Relaxed structures: I4/mmm BaO2(001) on I-42d CuInS2(110)

6 cells of BaO2(001) on 2 of CuInS2(110), with [100] along [1-10]; the film is strained by +2.5% and −2.4% in the plane and +0.2% along its normal. The learned potential PET-MAD placed the film on the substrate, for up to three pairs of terminations. DFT then relaxed up to 6 Å on each side of the interface, with the rest of the substrate held and the rest of the film rigid, and the same atoms of each slab alone.

The interface (36 Ba, 24 Cu, 24 In, 72 O and 48 S atoms), relaxed in r2SCAN+rVV10:
204
Lattice="4.4591 6.3681 0 -9.0945 6.3681 0 0 0 56" pbc="T T F"
S 1.046 3.769 6.778
S -1.272 10.137 6.778
S -1.075 0.843 6.902
S -3.393 7.211 6.902
In -5.427 5.997 7.51
In 1.35 5.997 7.51
Cu -0.854 2.984 7.578
Cu -3.172 9.352 7.578
Cu -4.719 3.312 8.76
Cu 2.058 3.312 8.76
S -2.435 3.916 8.847
S -4.753 10.284 8.847
In -9.027 6.399 8.927
In -2.251 6.399 8.927
S -6.765 7.344 9.067
S 0.012 7.344 9.067
S -5.639 4.064 10.753
S 1.138 4.064 10.753
In -1.183 3.179 10.862
Cu -5.688 6.367 10.862
Cu 1.089 6.367 10.862
In -3.501 9.547 10.862
S -3.504 7.072 10.987
S 3.273 7.072 10.987
S -6.908 7.072 12.699
S -0.131 7.072 12.699
Cu 0 0 12.812
In -4.547 3.184 12.812
In 2.229 3.184 12.812
Cu -2.318 6.368 12.812
S -2.231 4.072 12.924
S -4.549 10.441 12.924
S -1.072 0.888 14.642
S -3.39 7.256 14.642
Cu -1.159 3.184 14.755
In -5.706 6.368 14.755
In 1.071 6.368 14.755
Cu -3.477 9.552 14.755
S 1.028 3.888 14.868
S -1.29 10.256 14.868
S -2.36 3.888 16.586
S -4.678 10.256 16.586
In 0 0 16.699
Cu -4.547 3.184 16.699
Cu 2.23 3.184 16.699
In -2.318 6.368 16.699
S -6.778 7.256 16.811
S -0.001 7.257 16.811
S -5.619 4.072 18.529
S 1.157 4.073 18.529
In -1.159 3.184 18.642
Cu -5.706 6.368 18.642
Cu 1.071 6.368 18.642
In -3.477 9.552 18.642
S -3.519 7.072 18.755
S 3.257 7.072 18.755
S -6.908 7.072 20.473
S -0.131 7.072 20.473
Cu 0 0 20.586
In -4.547 3.184 20.586
In 2.23 3.184 20.586
Cu -2.318 6.368 20.586
S -2.231 4.072 20.698
S -4.549 10.441 20.698
S -1.072 0.888 22.416
S -3.39 7.256 22.416
Cu -1.159 3.184 22.529
In -5.706 6.368 22.529
In 1.071 6.368 22.529
Cu -3.477 9.552 22.529
S 1.028 3.888 22.642
S -1.29 10.256 22.642
S -2.388 3.904 24.326
S -4.664 10.24 24.357
Cu -4.584 3.226 24.526
In -2.328 6.38 24.474
Cu -6.852 9.545 24.48
In -4.63 12.715 24.46
S -6.78 7.248 24.59
S -0.021 7.285 24.567
In -1.084 3.192 26.308
S 1.201 4.098 26.316
S -5.606 4.086 26.402
Cu 0.993 6.378 26.422
In -3.467 9.556 26.432
Cu -5.819 6.378 26.501
S -3.607 7.08 26.505
S 3.188 7.1 26.463
Cu -2.026 6.216 27.769
Cu -8.8 6.309 27.819
In 0.166 9.27 28.177
S -2.153 4.066 28.369
S -0.042 6.905 28.364
S -6.837 7.077 28.399
In -6.845 9.497 28.373
S -4.583 10.523 28.395
O 1.255 3.928 30.193
O -0.764 0.561 30.735
O -3.767 2.73 30.655
O -6.736 4.717 30.817
O -1.579 5.87 30.838
O -4.667 8.043 30.811
Ba -1.175 3.217 31.396
Ba 1.058 6.424 31.374
Ba -4.179 5.39 31.493
Ba -7.219 7.313 31.501
Ba -2.014 8.465 31.5
Ba -4.879 10.675 31.528
O 1.577 3.653 31.632
O -3.901 2.734 32.14
O -0.801 0.581 32.226
O -6.766 4.746 32.3
O -1.565 5.837 32.319
O -4.592 7.996 32.292
O -1.134 3.214 34.134
O -4.204 5.329 34.143
O 1.073 6.369 34.133
O -7.246 7.504 34.141
O -1.959 8.527 34.143
O -5.05 10.645 34.143
Ba -0.774 0.568 34.862
Ba -3.795 2.685 34.851
Ba 1.453 3.753 34.931
Ba -6.82 4.801 34.898
Ba -1.571 5.872 34.882
Ba -4.597 7.988 34.883
O -1.168 3.216 35.62
O -4.2 5.338 35.62
O 1.061 6.4 35.62
O -7.231 7.461 35.62
O -1.97 8.522 35.62
O -5.002 10.645 35.62
O -0.767 0.563 37.542
O -3.798 2.686 37.542
O 1.463 3.747 37.542
O -6.83 4.809 37.542
O -1.569 5.87 37.542
O -4.6 7.993 37.542
Ba -1.168 3.217 38.288
Ba -4.199 5.34 38.288
Ba 1.062 6.401 38.288
Ba -7.231 7.462 38.288
Ba -1.97 8.524 38.288
Ba -5.001 10.646 38.288
O -0.767 0.562 39.033
O -3.799 2.685 39.033
O 1.462 3.746 39.033
O -6.83 4.808 39.033
O -1.569 5.869 39.033
O -4.601 7.992 39.033
O -1.168 3.217 40.955
O -4.199 5.339 40.955
O 1.062 6.401 40.955
O -7.231 7.462 40.955
O -1.97 8.523 40.955
O -5.001 10.646 40.955
Ba -0.767 0.564 41.701
Ba -3.798 2.686 41.701
Ba 1.463 3.748 41.701
Ba -6.83 4.809 41.701
Ba -1.569 5.87 41.701
Ba -4.6 7.993 41.701
O -1.168 3.216 42.446
O -4.2 5.338 42.446
O 1.061 6.4 42.446
O -7.231 7.461 42.446
O -1.97 8.522 42.446
O -5.002 10.645 42.446
O -0.767 0.563 44.368
O -3.798 2.686 44.368
O 1.463 3.747 44.368
O -6.83 4.809 44.368
O -1.569 5.87 44.368
O -4.6 7.993 44.368
Ba -1.172 3.214 45.102
Ba -4.203 5.336 45.102
Ba 1.058 6.398 45.102
Ba -7.235 7.459 45.102
Ba -1.974 8.52 45.102
Ba -5.005 10.643 45.102
O -0.771 0.565 45.847
O -3.803 2.687 45.847
O 1.458 3.748 45.847
O -6.834 4.81 45.847
O -1.573 5.871 45.847
O -4.605 7.994 45.847
O -1.173 3.213 47.745
O -4.204 5.335 47.745
O 1.057 6.397 47.745
O -7.236 7.458 47.745
O -1.975 8.52 47.745
O -5.006 10.642 47.745
Ba -0.771 0.554 48.481
Ba -3.802 2.677 48.481
Ba 1.459 3.738 48.481
Ba -6.834 4.799 48.481
Ba -1.573 5.861 48.481
Ba -4.604 7.983 48.481
O -1.172 3.209 49.239
O -4.203 5.331 49.239
O 1.058 6.393 49.239
O -7.235 7.454 49.239
O -1.974 8.515 49.239
O -5.005 10.638 49.239

The strained slab of I4/mmm BaO2(001) alone (36 Ba and 72 O atoms), relaxed in r2SCAN+rVV10:
108
Lattice="4.4591 6.3681 0 -9.0945 6.3681 0 0 0 32" pbc="T T F"
O -0.774 0.579 6.743
O -3.806 2.701 6.743
O 1.455 3.763 6.743
O -6.837 4.824 6.743
O -1.576 5.885 6.743
O -4.608 8.008 6.743
Ba -1.175 3.232 7.514
Ba -4.207 5.355 7.514
Ba 1.054 6.416 7.514
Ba -7.238 7.477 7.514
Ba -1.977 8.539 7.513
Ba -5.009 10.661 7.514
O -0.775 0.58 8.232
O -3.807 2.702 8.232
O 1.454 3.764 8.232
O -6.838 4.825 8.232
O -1.577 5.886 8.232
O -4.609 8.009 8.232
O -1.176 3.235 10.149
O -4.207 5.358 10.149
O 1.054 6.419 10.148
O -7.238 7.481 10.149
O -1.978 8.542 10.148
O -5.009 10.665 10.149
Ba -0.773 0.581 10.886
Ba -3.805 2.703 10.886
Ba 1.456 3.765 10.886
Ba -6.836 4.826 10.886
Ba -1.576 5.888 10.886
Ba -4.607 8.01 10.886
O -1.174 3.235 11.626
O -4.205 5.358 11.626
O 1.056 6.419 11.626
O -7.237 7.481 11.626
O -1.976 8.542 11.626
O -5.007 10.665 11.626
O -0.772 0.583 13.548
O -3.804 2.705 13.548
O 1.457 3.767 13.548
O -6.835 4.828 13.548
O -1.574 5.889 13.548
O -4.606 8.012 13.548
Ba -1.173 3.236 14.294
Ba -4.205 5.359 14.294
Ba 1.056 6.421 14.294
Ba -7.236 7.482 14.294
Ba -1.975 8.543 14.294
Ba -5.007 10.666 14.294
O -0.773 0.582 15.04
O -3.804 2.704 15.04
O 1.457 3.766 15.04
O -6.836 4.827 15.04
O -1.575 5.888 15.04
O -4.606 8.011 15.04
O -1.173 3.236 16.962
O -4.205 5.359 16.962
O 1.056 6.42 16.962
O -7.236 7.481 16.962
O -1.975 8.543 16.962
O -5.007 10.665 16.962
Ba -0.772 0.583 17.707
Ba -3.804 2.706 17.707
Ba 1.457 3.767 17.707
Ba -6.835 4.829 17.707
Ba -1.574 5.89 17.707
Ba -4.606 8.013 17.707
O -1.174 3.235 18.453
O -4.205 5.358 18.453
O 1.056 6.419 18.453
O -7.237 7.481 18.453
O -1.976 8.542 18.453
O -5.007 10.665 18.453
O -0.772 0.583 20.375
O -3.804 2.705 20.375
O 1.457 3.767 20.375
O -6.835 4.828 20.375
O -1.574 5.889 20.375
O -4.606 8.012 20.375
Ba -1.178 3.233 21.109
Ba -4.209 5.356 21.109
Ba 1.052 6.417 21.109
Ba -7.24 7.478 21.109
Ba -1.979 8.54 21.109
Ba -5.011 10.662 21.109
O -0.777 0.584 21.854
O -3.808 2.707 21.854
O 1.453 3.768 21.854
O -6.84 4.829 21.854
O -1.579 5.891 21.854
O -4.61 8.013 21.854
O -1.178 3.232 23.751
O -4.21 5.355 23.751
O 1.051 6.416 23.751
O -7.241 7.478 23.751
O -1.98 8.539 23.751
O -5.012 10.662 23.751
Ba -0.776 0.573 24.487
Ba -3.808 2.696 24.487
Ba 1.453 3.757 24.487
Ba -6.839 4.819 24.487
Ba -1.578 5.88 24.487
Ba -4.61 8.003 24.487
O -1.177 3.228 25.246
O -4.209 5.351 25.246
O 1.052 6.412 25.246
O -7.24 7.473 25.246
O -1.979 8.535 25.246
O -5.011 10.658 25.246
